Relaxed crystal structures

NiFeP2S6 (C2), relaxed in r2SCAN+rVV10:
{"group": "C2", "cell": {"a": 5.832, "b": 10.192, "c": 6.662, "beta": 106.81}, "sites": [["Ni", "2a", 0, 0.1667, 0], ["Fe", "2a", 0, 0.8235, 0], ["P", "4c", 0.4453, -0.0015, 0.8294], ["S", "4c", 0.2379, 0.0024, 0.2398], ["S", "4c", 0.2468, 0.1658, 0.7558], ["S", "4c", 0.257, 0.8283, 0.7543]]}

K4NiP2 (R-3m), relaxed in r2SCAN+rVV10:
{"group": "R-3m", "cell": {"a": 5.505, "c": 25.758}, "sites": [["Ni", "3a", 0, 0, 0], ["P", "6c", 0, 0, 0.0821], ["K", "6c", 0, 0, 0.2101], ["K", "6c", 0, 0, 0.3742]]}

NiIrPS3 (P21), relaxed in r2SCAN+rVV10:
{"group": "P2_1", "cell": {"a": 5.612, "b": 5.678, "c": 5.691, "beta": 89.71}, "sites": [["Ni", "2a", -0.0084, 0, 0.7515], ["Ir", "2a", 0.501, 0.505, 0.7571], ["P", "2a", 0.3915, 0.3897, 0.1373], ["S", "2a", 0.6099, 0.6087, 0.3579], ["S", "2a", 0.1121, 0.6099, 0.6463], ["S", "2a", 0.8886, 0.3946, 0.8567]]}

NiIrPS3 (Pmn21), relaxed in r2SCAN+rVV10:
{"group": "Pmn2_1", "cell": {"a": 3.571, "b": 9.215, "c": 5.657}, "sites": [["Ni", "2a", 0, 0.8757, 0], ["Ir", "2a", 0, 0.3798, -0.0069], ["P", "2a", 0, 0.4742, 0.3768], ["S", "2a", 0, 0.2846, 0.6014], ["S", "2a", 0, 0.9659, 0.3866], ["S", "2a", 0, 0.7833, 0.6089]]}

NiCoPS3 (Pmn21), relaxed in r2SCAN+rVV10:
{"group": "Pmn2_1", "cell": {"a": 3.437, "b": 9.073, "c": 5.503}, "sites": [["Ni", "2a", 0, 0.8727, 0], ["Co", "2a", 0, 0.3793, -0.012], ["P", "2a", 0, 0.4767, 0.369], ["S", "2a", 0, 0.2901, 0.6103], ["S", "2a", 0, 0.964, 0.3877], ["S", "2a", 0, 0.7726, 0.6049]]}

NiPO4 (C2/c), relaxed in r2SCAN+rVV10:
{"group": "C2/c", "cell": {"a": 5.167, "b": 7.518, "c": 6.049, "beta": 92.83}, "sites": [["Ni", "4a", 0, 0, 0], ["P", "4e", 0, 0.3495, 0.25], ["O", "8f", 0.0011, 0.2432, 0.0368], ["O", "8f", 0.2446, 0.4735, 0.2577]]}

K4CoNiP4 (C2/m), relaxed in r2SCAN+rVV10:
{"group": "C2/m", "cell": {"a": 13.782, "b": 6.355, "c": 5.451, "beta": 90.55}, "sites": [["Ni", "2a", 0, 0, 0], ["Co", "2c", 0, 0, 0.5], ["P", "8j", 0.102, 0.1728, 0.25], ["K", "4i", 0.4158, 0, 0.2501], ["K", "4i", 0.7869, 0, 0.2472]]}

Cs4CoNiP4 (C2/m), relaxed in r2SCAN+rVV10:
{"group": "C2/m", "cell": {"a": 14.605, "b": 6.897, "c": 5.783, "beta": 90.46}, "sites": [["Ni", "2a", 0, 0, 0], ["Co", "2c", 0, 0, 0.5], ["P", "8j", 0.0909, 0.1586, 0.2492], ["Cs", "4i", 0.4104, 0, 0.2509], ["Cs", "4i", 0.7861, 0, 0.2497]]}
